Relaxed point defects in SrHfS3 (Pnma)

Each is one defect in a periodic cell, named by the atoms that it adds and removes. Nearby atoms may have rearranged, and its site needn't be the most stable one. Unless it was free, the lattice is the bulk crystal's, which may come from another functional.

Na in place of one Sr atom (Hf12NaS36Sr11, charge +1), relaxed in r2SCAN:
60
Lattice="-7.0862 0 6.7413 0 -9.7462 6.7413 7.0862 9.7462 6.7413" pbc="T T T"
Hf 0.057 0.024 3.372
S 0.072 -2.455 3.911
S 2.233 0.333 4.605
S 2.163 4.453 4.689
S -1.385 -5.326 5.416
S -1.321 0.477 5.453
S -3.39 -2.427 6.108
Sr 0.547 -7.344 6.532
Na 0.153 2.624 6.615
Hf 3.493 5.145 6.648
Hf -3.497 -4.834 6.727
Hf -3.49 0.002 6.695
Sr -0.512 -2.382 6.837
S -3.646 2.432 7.305
S 2.47 1.658 7.816
S 1.457 -4.327 8.024
S -5.649 -0.433 8.023
S 1.556 -0.194 8.142
S 1.482 5.249 8.094
S 4.9 5.166 8.736
S -2.087 -4.363 8.769
S -2.088 -0.448 8.796
S 4.978 9.306 8.803
S -0.041 -7.282 9.466
S -0.2 2.438 9.509
Sr -4.098 -2.431 9.884
Sr 3.092 -2.446 9.931
Sr 3.04 7.278 9.955
Hf 0.031 -4.863 10.068
Hf -0.072 0.071 10.242
Sr -3.075 2.476 10.19
Hf -0.022 4.826 10.15
Sr -2.928 -7.324 10.321
Sr 4.108 2.419 10.316
S 0.19 -2.359 10.66
S 0.135 7.27 10.748
S -4.92 -9.309 11.404
S -4.944 -5.355 11.393
S 2.156 4.409 11.435
S 2.109 0.532 11.5
S -1.392 -5.249 12.114
S 5.671 0.443 12.132
S -1.399 0.657 12.249
S -1.482 4.363 12.197
S -3.382 -2.501 12.787
S 3.702 -2.347 12.81
Hf -3.415 -0.174 13.308
Sr 0.617 2.547 13.372
Hf -3.512 -4.932 13.453
Hf 3.572 0.12 13.537
Sr -0.443 -2.555 13.623
Sr -0.5 7.337 13.668
S 3.489 2.486 14.165
S 1.451 -0.509 14.786
S 1.419 5.326 14.77
S -2.045 -0.547 15.441
S -2.115 -4.44 15.509
S -0.109 2.399 16.232
Hf 0.025 -0.047 16.818
Hf 0.019 4.842 16.832

Na in place of one Sr atom (Hf24NaS72Sr23, charge -1), relaxed in r2SCAN:
120
Lattice="7.0862 -9.7462 -6.7413 -7.0862 -9.7462 -6.7413 0 9.7462 -13.4827" pbc="T T T"
S -0.122 -7.309 -24.252
Hf 0.002 -9.728 -23.569
Hf 0.004 -4.896 -23.565
S 0.1 -12.188 -22.984
S 2.155 -5.28 -22.314
S -1.385 -9.264 -21.52
S -1.389 -5.356 -21.518
S -3.419 -2.439 -20.859
S 3.666 -2.429 -20.849
Na 0.479 -7.298 -20.377
Hf -3.517 -4.885 -20.235
Hf 3.489 -4.897 -20.227
Hf -3.55 -0.009 -20.221
Hf 3.538 -0.01 -20.218
Sr -0.539 -12.177 -20.084
Sr -0.538 -2.438 -20.08
S -3.683 -7.311 -19.598
S 3.313 -7.311 -19.631
S 1.427 -10.275 -18.886
S 1.426 -4.344 -18.887
S -5.683 -0.458 -18.921
S 1.403 -0.452 -18.908
S -2.132 -10.206 -18.167
S -2.132 -4.407 -18.168
S 4.946 -4.428 -18.175
S -2.14 -0.467 -18.171
S 4.945 -0.454 -18.161
S -0.095 -7.309 -17.525
S -0.136 2.434 -17.476
Sr -4.096 -2.432 -17.004
Sr 3.004 -2.436 -17.008
Hf -0.002 -14.604 -16.856
Hf 0.013 -9.721 -16.884
Hf 0.011 -4.894 -16.882
Sr 4.069 -7.307 -16.751
Hf -0.012 -0.011 -16.84
Hf -0.01 4.864 -16.842
Sr -2.983 -7.307 -16.713
Sr -3.021 2.436 -16.684
Sr 4.1 2.435 -16.688
S 0.121 -12.179 -16.219
S 0.119 -2.441 -16.217
S -4.931 0.405 -15.578
S 2.14 -9.276 -15.539
S -4.957 -5.341 -15.548
S 2.138 -5.343 -15.538
S 2.138 0.462 -15.549
S 2.136 4.411 -15.545
S -1.414 -15.08 -14.799
S -1.408 -9.287 -14.807
S -1.406 -5.337 -14.807
S 5.676 -5.342 -14.804
S -1.421 0.466 -14.793
S -1.417 4.411 -14.79
S -3.423 -2.442 -14.11
S 3.664 -2.435 -14.106
Sr 0.539 -17.058 -13.652
Sr 0.537 -7.309 -13.648
Sr 0.539 2.435 -13.645
Hf -3.543 -9.741 -13.496
Hf 3.543 -9.742 -13.486
Hf -3.544 -4.868 -13.504
Hf 3.546 -4.873 -13.492
Hf -3.597 0.022 -13.49
Hf 3.572 0.014 -13.5
Sr -0.545 -12.186 -13.325
Sr -0.552 -2.423 -13.328
Sr -0.551 7.301 -13.319
S -3.669 -7.311 -12.861
S 3.417 -7.31 -12.845
S 1.403 -14.164 -12.177
S 1.405 -10.207 -12.17
S -5.681 -4.42 -12.176
S 1.406 -4.409 -12.175
S 1.413 -0.46 -12.173
S 1.408 5.332 -12.177
S -2.138 -14.162 -11.423
S -2.14 -10.202 -11.431
S 4.951 -10.212 -11.424
S -2.137 -4.421 -11.433
S 4.949 -4.411 -11.429
S -2.141 -0.448 -11.431
S -0.123 -7.308 -10.746
S -0.128 2.436 -10.749
Sr -4.085 -12.186 -10.271
Sr 2.992 -12.196 -10.258
Sr -4.081 -2.437 -10.27
Sr 2.999 -2.432 -10.272
Hf -0.004 -9.748 -10.112
Hf -0.004 -4.873 -10.118
Hf -0.007 0.003 -10.132
Hf -0.008 4.875 -10.13
Sr -3.004 -7.309 -9.965
Sr 4.082 -7.309 -9.952
S 0.103 -12.181 -9.499
S 0.115 -2.436 -9.491
S -4.949 -9.286 -8.808
S 2.129 -9.281 -8.8
S -4.952 -5.333 -8.805
S 2.129 -5.333 -8.797
S 2.134 0.465 -8.809
S -1.412 -9.278 -8.061
S 5.674 -9.285 -8.06
S -1.409 -5.335 -8.057
S -1.412 0.463 -8.062
S -3.422 -2.435 -7.367
S 3.657 -2.438 -7.368
Sr 0.537 -7.312 -6.888
Sr 0.537 2.438 -6.9
Hf -3.552 -4.873 -6.737
Hf 3.541 -4.878 -6.732
Sr -0.542 -2.44 -6.59
S -3.667 -7.312 -6.115
S 3.418 -7.31 -6.112
S 1.402 -4.415 -5.427
S 1.403 -0.46 -5.434
S -2.136 -4.412 -4.69
S -0.123 2.44 -3.995
Hf -0.002 0 -3.371
S 0.121 -2.439 -2.742
